Relaxed surfaces of BiMnPO5 (P21/c)

Miller indices refer to the conventional cell with roughly a = 5.4 Å, b = 11.4 Å, c = 7.6 Å, beta = 112.5°. A slab's termination, or an adsorbate's site, needn't be the most stable one. Unless it was free, the lattice is the bulk crystal's, which may come from another functional.

A (10-1) slab with CO added as an adsorbate (16 Bi, 1 C, 16 Mn, 81 O and 16 P atoms), relaxed in r2SCAN with the first 64 atoms held:
130
Lattice="11.3634 0 0 0 14.9263 0 0 0 24.776" pbc="T T F"
O 8.169 0.326 6.325
O 8.169 7.789 6.326
O 0.949 2.388 6.419
O 0.949 9.851 6.419
O 6.004 6.41 6.484
O 6.004 13.874 6.484
Bi 10.282 1.289 6.686
Bi 10.282 8.751 6.686
Mn 4.694 4.928 6.911
Mn 4.694 12.391 6.911
O 3.094 3.635 7.048
O 3.094 11.097 7.048
P 7.222 6.994 7.221
O 11.227 7.049 7.242
P 7.222 14.458 7.221
O 11.227 14.512 7.242
O 5.96 3.364 7.34
O 5.961 10.828 7.34
P 1.745 3.045 7.544
P 1.745 10.508 7.544
O 8.043 5.884 7.924
O 8.043 13.347 7.924
Bi 4.788 1.725 7.999
Mn 10.245 5.489 8.048
Bi 4.788 9.188 7.999
Mn 10.245 12.953 8.047
O 0.859 4.148 8.2
O 0.859 11.611 8.2
O 6.661 0.5 8.336
O 6.661 7.963 8.336
O 2.109 1.985 8.631
O 9.341 3.681 8.603
O 2.109 9.448 8.631
O 9.341 11.144 8.603
O 10.456 1.488 8.93
O 10.456 8.952 8.929
O 4.87 5.332 8.967
O 4.87 12.796 8.967
Mn 1.012 0.238 9.076
Mn 1.012 7.701 9.076
Bi 6.907 4.118 9.199
Bi 6.907 11.581 9.2
O 2.59 6.294 9.486
O 2.59 13.757 9.486
P 9.685 2.624 9.681
P 9.685 10.087 9.681
O 5.397 2.481 9.846
O 5.397 9.944 9.846
O 11.149 6.061 9.863
O 11.149 13.524 9.862
P 3.998 6.003 10.062
P 3.998 13.466 10.062
O 8.381 2.096 10.259
O 8.381 9.56 10.259
Mn 6.712 0.797 10.544
Bi 1.12 4.512 10.471
O 4.69 7.285 10.522
Mn 6.712 8.26 10.544
Bi 1.12 11.976 10.47
O 4.69 14.748 10.522
O 10.571 3.222 10.792
O 10.571 10.685 10.792
O 7.553 6.376 11.028
O 7.553 13.839 11.028
O 3.813 5.034 11.248
O 3.812 12.498 11.247
O 0.809 0.731 11.488
O 0.778 8.191 11.48
Mn 4.669 3.15 11.748
O 6.682 4.12 11.749
Mn 4.641 10.606 11.722
Bi 10.237 6.907 11.801
O 6.677 11.589 11.758
Bi 10.251 14.373 11.797
O 3.021 1.818 12.016
O 2.958 9.327 11.997
P 7.363 5.407 12.213
P 7.373 12.869 12.215
O 5.979 1.439 12.445
O 0.22 5.368 12.412
O 5.965 8.923 12.425
O 0.213 12.819 12.406
P 1.704 1.321 12.596
P 1.666 8.792 12.588
O 8.77 5.131 12.799
O 8.787 12.584 12.78
Bi 4.449 7.286 13.07
Bi 4.467 14.743 13.08
Mn 10.379 3.75 13.196
Mn 10.341 11.168 13.178
O 0.958 2.481 13.336
O 6.476 6.07 13.3
O 0.886 9.916 13.348
O 6.513 13.526 13.33
O 9.317 2.014 13.581
O 9.224 9.431 13.627
O 2.031 0.267 13.683
O 2.021 7.734 13.663
O 4.651 10.866 13.913
O 4.707 3.422 13.952
O 10.489 7.282 14.074
O 10.516 14.755 14.063
Mn 1.142 5.929 14.224
Mn 1.108 13.375 14.221
Bi 6.61 2.179 14.296
O 3.342 5.52 14.345
Bi 6.55 9.681 14.275
O 3.26 12.942 14.313
P 9.646 0.964 14.684
P 9.582 8.373 14.718
O 5.385 8.037 14.933
O 5.431 0.537 14.96
O 0.17 4.378 15.033
O 0.091 11.825 15.027
P 4.071 11.829 15.022
O 8.269 0.418 15.146
P 4.157 4.405 15.053
O 8.23 7.775 15.195
Mn 6.657 6.473 15.356
Mn 6.653 13.888 15.387
Bi 1.114 2.67 15.579
Bi 1.022 10.113 15.594
O 10.427 1.607 15.826
O 5.375 4.987 15.794
O 5.269 12.405 15.781
O 10.34 9.037 15.863
O 3.116 11.03 15.907
O 3.205 3.632 15.962
C 8.079 13.068 16.896
O 8.92 12.658 17.518

A (10-1) slab (16 Bi, 16 Mn, 80 O and 16 P atoms), relaxed in r2SCAN with the first 64 atoms held:
128
Lattice="11.3634 0 0 0 14.9263 0 0 0 24.776" pbc="T T F"
O 8.169 0.326 6.325
O 8.169 7.789 6.326
O 0.949 2.388 6.419
O 0.949 9.851 6.419
O 6.004 6.41 6.484
O 6.004 13.874 6.484
Bi 10.282 1.289 6.686
Bi 10.282 8.751 6.686
Mn 4.694 4.928 6.911
Mn 4.694 12.391 6.911
O 3.094 3.635 7.048
O 3.094 11.097 7.048
P 7.222 6.994 7.221
O 11.227 7.049 7.242
P 7.222 14.458 7.221
O 11.227 14.512 7.242
O 5.96 3.364 7.34
O 5.961 10.828 7.34
P 1.745 3.045 7.544
P 1.745 10.508 7.544
O 8.043 5.884 7.924
O 8.043 13.347 7.924
Bi 4.788 1.725 7.999
Mn 10.245 5.489 8.048
Bi 4.788 9.188 7.999
Mn 10.245 12.953 8.047
O 0.859 4.148 8.2
O 0.859 11.611 8.2
O 6.661 0.5 8.336
O 6.661 7.963 8.336
O 2.109 1.985 8.631
O 9.341 3.681 8.603
O 2.109 9.448 8.631
O 9.341 11.144 8.603
O 10.456 1.488 8.93
O 10.456 8.952 8.929
O 4.87 5.332 8.967
O 4.87 12.796 8.967
Mn 1.012 0.238 9.076
Mn 1.012 7.701 9.076
Bi 6.907 4.118 9.199
Bi 6.907 11.581 9.2
O 2.59 6.294 9.486
O 2.59 13.757 9.486
P 9.685 2.624 9.681
P 9.685 10.087 9.681
O 5.397 2.481 9.846
O 5.397 9.944 9.846
O 11.149 6.061 9.863
O 11.149 13.524 9.862
P 3.998 6.003 10.062
P 3.998 13.466 10.062
O 8.381 2.096 10.259
O 8.381 9.56 10.259
Mn 6.712 0.797 10.544
Bi 1.12 4.512 10.471
O 4.69 7.285 10.522
Mn 6.712 8.26 10.544
Bi 1.12 11.976 10.47
O 4.69 14.748 10.522
O 10.571 3.222 10.792
O 10.571 10.685 10.792
O 7.553 6.376 11.028
O 7.553 13.839 11.028
O 3.81 5.035 11.248
O 3.81 12.498 11.247
O 0.794 0.727 11.485
O 0.791 8.19 11.486
Mn 4.655 3.151 11.733
Mn 4.652 10.613 11.732
O 6.674 4.125 11.755
Bi 10.244 6.899 11.805
O 6.674 11.588 11.754
Bi 10.242 14.361 11.804
O 2.984 1.851 12.018
O 2.982 9.315 12.017
P 7.366 5.408 12.214
P 7.365 12.87 12.213
O 5.968 1.463 12.43
O 0.214 5.35 12.413
O 5.967 8.929 12.429
O 0.214 12.814 12.414
P 1.68 1.324 12.596
P 1.678 8.788 12.596
O 8.774 5.117 12.79
O 8.775 12.58 12.788
Bi 4.456 7.29 13.075
Bi 4.455 14.758 13.077
Mn 10.351 3.707 13.196
Mn 10.352 11.175 13.203
O 0.909 2.46 13.347
O 6.494 6.078 13.309
O 0.908 9.924 13.349
O 6.496 13.54 13.309
O 9.253 1.963 13.643
O 9.252 9.427 13.644
O 2.023 0.267 13.675
O 2.022 7.731 13.675
O 4.706 3.447 13.938
O 4.701 10.911 13.939
O 10.503 7.265 14.077
O 10.504 14.726 14.076
Mn 1.119 5.923 14.227
Mn 1.119 13.383 14.228
Bi 6.581 2.222 14.275
Bi 6.576 9.683 14.276
O 3.321 5.526 14.351
O 3.314 12.989 14.351
P 9.619 0.902 14.731
P 9.617 8.368 14.732
O 5.407 0.583 14.937
O 5.403 8.044 14.936
O 0.139 4.363 15.033
O 0.133 11.827 15.035
P 4.143 4.414 15.053
P 4.138 11.879 15.053
O 8.27 0.311 15.225
O 8.267 7.778 15.227
Mn 6.669 6.481 15.366
Mn 6.671 13.943 15.365
Bi 1.083 2.661 15.591
Bi 1.08 10.124 15.591
O 5.36 4.999 15.792
O 5.355 12.466 15.791
O 10.411 1.562 15.857
O 3.196 3.62 15.948
O 10.41 9.028 15.857
O 3.193 11.083 15.95

A (10-1) slab (16 Bi, 16 Mn, 80 O and 16 P atoms), relaxed in HSE06+D4 with the first 64 atoms held:
128
Lattice="11.3634 0 0 0 14.9263 0 0 0 24.776" pbc="T T F"
O 8.169 0.326 6.325
O 8.169 7.789 6.326
O 0.949 2.388 6.419
O 0.949 9.851 6.419
O 6.004 6.41 6.484
O 6.004 13.874 6.484
Bi 10.282 1.289 6.686
Bi 10.282 8.751 6.686
Mn 4.694 4.928 6.911
Mn 4.694 12.391 6.911
O 3.094 3.635 7.048
O 3.094 11.097 7.048
P 7.222 6.994 7.221
O 11.227 7.049 7.242
P 7.222 14.458 7.221
O 11.227 14.512 7.242
O 5.96 3.364 7.34
O 5.961 10.828 7.34
P 1.745 3.045 7.544
P 1.745 10.508 7.544
O 8.043 5.884 7.924
O 8.043 13.347 7.924
Bi 4.788 1.725 7.999
Mn 10.245 5.489 8.048
Bi 4.788 9.188 7.999
Mn 10.245 12.953 8.047
O 0.859 4.148 8.2
O 0.859 11.611 8.2
O 6.661 0.5 8.336
O 6.661 7.963 8.336
O 2.109 1.985 8.631
O 9.341 3.681 8.603
O 2.109 9.448 8.631
O 9.341 11.144 8.603
O 10.456 1.488 8.93
O 10.456 8.952 8.929
O 4.87 5.332 8.967
O 4.87 12.796 8.967
Mn 1.012 0.238 9.076
Mn 1.012 7.701 9.076
Bi 6.907 4.118 9.199
Bi 6.907 11.581 9.2
O 2.59 6.294 9.486
O 2.59 13.757 9.486
P 9.685 2.624 9.681
P 9.685 10.087 9.681
O 5.397 2.481 9.846
O 5.397 9.944 9.846
O 11.149 6.061 9.863
O 11.149 13.524 9.862
P 3.998 6.003 10.062
P 3.998 13.466 10.062
O 8.381 2.096 10.259
O 8.381 9.56 10.259
Mn 6.712 0.797 10.544
Bi 1.12 4.512 10.471
O 4.69 7.285 10.522
Mn 6.712 8.26 10.544
Bi 1.12 11.976 10.47
O 4.69 14.748 10.522
O 10.571 3.222 10.792
O 10.571 10.685 10.792
O 7.553 6.376 11.028
O 7.553 13.839 11.028
O 3.803 5.041 11.242
O 3.802 12.504 11.241
O 0.779 0.71 11.464
O 0.779 8.173 11.464
Mn 4.631 3.151 11.711
O 6.671 4.129 11.725
Mn 4.631 10.614 11.711
O 6.671 11.592 11.725
Bi 10.245 6.891 11.78
Bi 10.245 14.354 11.78
O 2.97 1.835 11.968
O 2.97 9.298 11.968
P 7.356 5.404 12.198
P 7.356 12.868 12.198
O 5.955 1.455 12.418
O 0.207 5.351 12.375
O 5.955 8.918 12.418
O 0.207 12.814 12.375
P 1.674 1.313 12.557
P 1.674 8.776 12.557
O 8.752 5.112 12.784
O 8.752 12.576 12.784
Bi 4.457 7.296 13.047
Bi 4.457 14.759 13.047
Mn 10.325 3.702 13.159
Mn 10.325 11.165 13.159
O 0.915 2.455 13.297
O 6.468 6.069 13.277
O 0.915 9.918 13.297
O 6.468 13.532 13.277
O 2.021 0.269 13.639
O 9.24 1.943 13.59
O 2.021 7.732 13.638
O 9.24 9.406 13.59
O 4.699 3.425 13.907
O 4.699 10.888 13.907
O 10.494 7.259 14.029
O 10.494 14.722 14.028
Bi 6.561 2.213 14.242
Mn 1.137 5.903 14.182
Bi 6.561 9.676 14.242
Mn 1.136 13.366 14.182
O 3.331 5.51 14.295
O 3.33 12.973 14.295
P 9.61 0.895 14.678
P 9.61 8.358 14.678
O 5.398 0.586 14.896
O 5.398 8.049 14.896
O 0.139 4.339 14.988
P 4.135 4.4 15.009
O 0.139 11.802 14.988
P 4.135 11.863 15.008
O 8.271 0.307 15.184
O 8.271 7.771 15.184
Mn 6.661 6.475 15.323
Mn 6.661 13.938 15.323
Bi 1.074 2.641 15.518
Bi 1.074 10.104 15.519
O 5.35 4.974 15.749
O 5.35 12.437 15.749
O 10.412 1.563 15.789
O 10.411 9.026 15.79
O 3.175 3.614 15.89
O 3.175 11.078 15.89
